Relaxed structures from a DFT study of anatase TiO2 with 4 Ga for Ti and 2 O vacancies in 8 formula units; lowest arrangement found, stress-free

They can include metastable forms, forms that only their symmetry keeps from distorting, and reference structures, such as a clean host or a free molecule. Many lattices were held, and may come from another functional. Learned potentials proposed many of the starting structures, and made any amorphous part.

A crystal, started in the anatase structure (4 Ga, 14 O and 4 Ti atoms), loosely relaxed in PBEsol with the lattice free:
22
Lattice="3.6942 3.386 -0.032 3.7395 -3.431 -0.0292 0.0784 0.0034 -10.1101" pbc="T T T"
Ti 4.652 0.045 -9.881
O 4.322 1.839 -9.355
O 4.853 -1.848 -9.307
O 6.359 0.103 -8.505
O 3.16 -0.113 -8.432
Ti 2.819 1.633 -7.887
Ga 3.387 -1.777 -7.67
O 5.059 -1.844 -6.774
O 3.843 1.682 -6.358
O 2.721 -1.64 -5.909
Ga 4.388 -1.663 -4.993
Ti 4.845 1.676 -4.871
O 1.136 0.117 -4.281
O 5.056 -0.133 -4.199
O 2.826 -1.629 -3.403
O 3.286 1.631 -3.359
Ga 6.626 -0.042 -2.825
Ti 2.532 0.074 -2.68
O 0.939 0.216 -1.779
O 3.448 -0.161 -1.13
O 6.03 0.056 -1.01
Ga 0.276 0.1 -0.018

A crystal, started in the anatase structure (4 Ga, 14 O and 4 Ti atoms), loosely relaxed in PBEsol with the lattice free:
22
Lattice="3.3618 3.8195 -0.0784 3.3471 -3.805 0.0677 0.0146 0.1821 -10.092" pbc="T T T"
O 3.508 -2.908 -9.119
O 3.154 2.128 -8.983
O 3.533 -0.557 -8.377
Ga 3.408 1.05 -7.499
Ga 3.395 -2.157 -7.379
O 5.012 1.625 -6.693
O 1.696 1.058 -6.622
O 3.481 -0.728 -5.808
O 3.233 3.182 -5.747
Ti 1.654 -0.641 -5.244
Ti 5.041 -1.202 -4.958
O 1.765 1.01 -4.134
O 1.777 -1.309 -3.478
O 4.816 -0.138 -3.513
Ga 1.822 0.332 -2.352
Ti 4.98 1.011 -2.178
O 3.213 1.413 -1.713
O 3.517 -2.912 -1.582
O 1.847 -1.027 -0.85
O 4.89 -0.446 -0.782
Ti 3.309 2.977 -0.257
Ga 3.51 -1.453 -0.035

A crystal, started in the anatase structure (4 Ga, 14 O and 4 Ti atoms), loosely relaxed in PBEsol with the lattice free:
22
Lattice="3.8181 3.3369 0.055 3.8071 -3.3258 0.0471 -0.1287 -0.0097 -10.197" pbc="T T T"
Ti 0.266 0.015 -10.007
Ga 4.593 0.026 -9.834
O 4.813 -1.804 -9.499
O 4.837 1.825 -9.204
O 3.225 -0.007 -8.309
O 6.609 0.017 -8.331
Ga 2.434 -1.586 -7.736
Ga 3.087 1.685 -7.545
O 4.691 1.823 -6.589
O 5.766 -1.535 -6.037
O 3.143 -1.834 -5.878
Ti 5.299 1.56 -4.843
Ti 4.644 -1.64 -4.733
O 0.983 -0.181 -4.2
O 4.297 0.186 -4.179
O 2.87 -1.824 -3.358
O 2.278 1.779 -3.196
Ti 2.635 0.02 -2.593
Ga 6.953 -0.112 -2.405
O 1.019 -0.277 -1.651
O 3.644 0.16 -1.207
O 6.368 0.163 -0.657

A crystal, started in the anatase structure (4 Ga, 14 O and 4 Ti atoms), loosely relaxed in PBEsol with the lattice free:
22
Lattice="3.7775 3.393 0.0825 3.7916 -3.407 0.081 -0.2058 -0.001 -10.0844" pbc="T T T"
Ga 4.094 -0.001 -9.878
Ti 0.81 -0.013 -9.624
O 4.52 -1.586 -9.02
O 4.197 1.602 -8.973
O 2.325 -0.077 -8.184
O 6.712 0.091 -8.101
Ga 2.628 1.724 -7.597
Ti 3.093 -1.637 -7.417
O 4.7 -1.515 -6.525
O 2.066 -1.676 -5.95
O 3.249 1.481 -5.78
Ga 5.368 -1.817 -4.784
Ti 4.697 1.576 -4.488
O 5.075 -0.17 -3.991
O 0.746 0.143 -4.017
O 2.977 1.528 -3.157
O 2.394 -1.578 -3.15
Ti 6.51 0.044 -2.516
Ga 2.077 0.074 -2.369
O 0.408 0.141 -1.347
O 5.383 -0.108 -1.234
O 2.65 -0.13 -0.589

A crystal, started in the anatase structure (4 Ga, 14 O and 4 Ti atoms), loosely relaxed in PBEsol with the lattice free:
22
Lattice="3.715 3.3878 -0.0068 3.7575 -3.4309 -0.0064 0.0158 0.0012 -10.1185" pbc="T T T"
Ti 7.167 -0.15 -9.929
Ga 2.963 -0.07 -9.783
O 3.166 -1.894 -9.245
O 2.59 1.762 -9.206
O 0.976 -0.206 -8.306
O 4.363 0.061 -8.304
Ti 4.642 -1.76 -7.746
Ga 4.061 1.662 -7.437
O 2.367 1.668 -6.538
O 3.507 -1.893 -6.405
O 4.725 1.822 -5.696
Ti 2.623 -1.699 -4.808
Ga 2.969 1.615 -4.711
O 3.42 -0.141 -4.175
O 6.657 -0.013 -4.136
O 5.201 -1.921 -3.326
O 5.006 1.751 -3.205
Ti 4.941 -0.093 -2.672
Ga 0.79 -0.007 -2.494
O 6.578 -0.047 -1.601
O 3.964 -0.086 -1.252
O 1.347 -0.196 -0.68

A crystal, started in the anatase structure (4 Ga, 14 O and 4 Ti atoms), relaxed in PBEsol with the lattice free:
22
Lattice="3.745 3.3728 0.0384 3.766 -3.3936 0.0703 -0.1358 0.0406 -10.0458" pbc="T T T"
Ga 7.098 0.057 -9.862
Ti 2.723 -0.081 -9.711
O 2.35 -1.89 -9.208
O 2.846 1.811 -9.141
O 0.962 0.11 -8.398
O 4.184 -0.155 -8.232
Ti 4.555 1.601 -7.708
Ga 5.144 -1.601 -7.585
O 2.994 1.799 -6.641
O 5.564 1.494 -6.208
O 4.377 -1.564 -5.814
Ga 2.253 1.712 -4.911
Ti 2.843 -1.693 -4.745
O 6.839 -0.17 -4.107
O 2.48 0.058 -4.11
O 4.528 -1.64 -3.308
O 5.029 1.512 -3.241
Ti 0.804 -0.119 -2.785
Ga 5.053 -0.119 -2.395
O 6.697 -0.294 -1.609
O 1.392 0.108 -0.98
O 4 -0.214 -0.932

A crystal, started in the anatase structure (4 Ga, 14 O and 4 Ti atoms), relaxed in r2SCAN+rVV10 with the lattice free:
22
Lattice="3.7382 3.3608 0.0384 3.7595 -3.3818 0.0684 -0.1331 0.0376 -10.0401" pbc="T T T"
Ga 7.081 0.054 -9.868
Ti 2.715 -0.081 -9.707
O 2.332 -1.895 -9.221
O 2.834 1.811 -9.141
O 0.956 0.113 -8.386
O 4.162 -0.164 -8.219
Ti 4.544 1.596 -7.701
Ga 5.133 -1.595 -7.582
O 2.987 1.792 -6.642
O 5.56 1.479 -6.208
O 4.382 -1.55 -5.809
Ga 2.261 1.709 -4.912
Ti 2.85 -1.685 -4.746
O 6.846 -0.175 -4.123
O 2.489 0.066 -4.11
O 4.52 -1.632 -3.303
O 5.03 1.499 -3.23
Ti 0.803 -0.121 -2.783
Ga 5.038 -0.124 -2.385
O 6.684 -0.315 -1.617
O 1.386 0.126 -0.974
O 4.003 -0.223 -0.921

A crystal, started in the anatase structure (4 Ga, 14 O and 4 Ti atoms), relaxed in LDA with the lattice free:
22
Lattice="3.7053 3.3441 0.0327 3.7251 -3.3637 0.0627 -0.1176 0.0377 -9.9615" pbc="T T T"
Ga 7.03 0.055 -9.797
Ti 2.708 -0.079 -9.626
O 2.328 -1.882 -9.135
O 2.831 1.797 -9.065
O 0.966 0.111 -8.333
O 4.146 -0.163 -8.175
Ti 4.527 1.588 -7.662
Ga 5.1 -1.59 -7.526
O 2.981 1.778 -6.59
O 5.524 1.478 -6.167
O 4.347 -1.55 -5.772
Ga 2.251 1.695 -4.876
Ti 2.824 -1.679 -4.696
O 6.78 -0.173 -4.082
O 2.467 0.065 -4.063
O 4.475 -1.625 -3.293
O 4.986 1.495 -3.232
Ti 0.804 -0.116 -2.766
Ga 4.991 -0.118 -2.387
O 6.621 -0.298 -1.611
O 1.372 0.118 -0.971
O 3.954 -0.21 -0.934
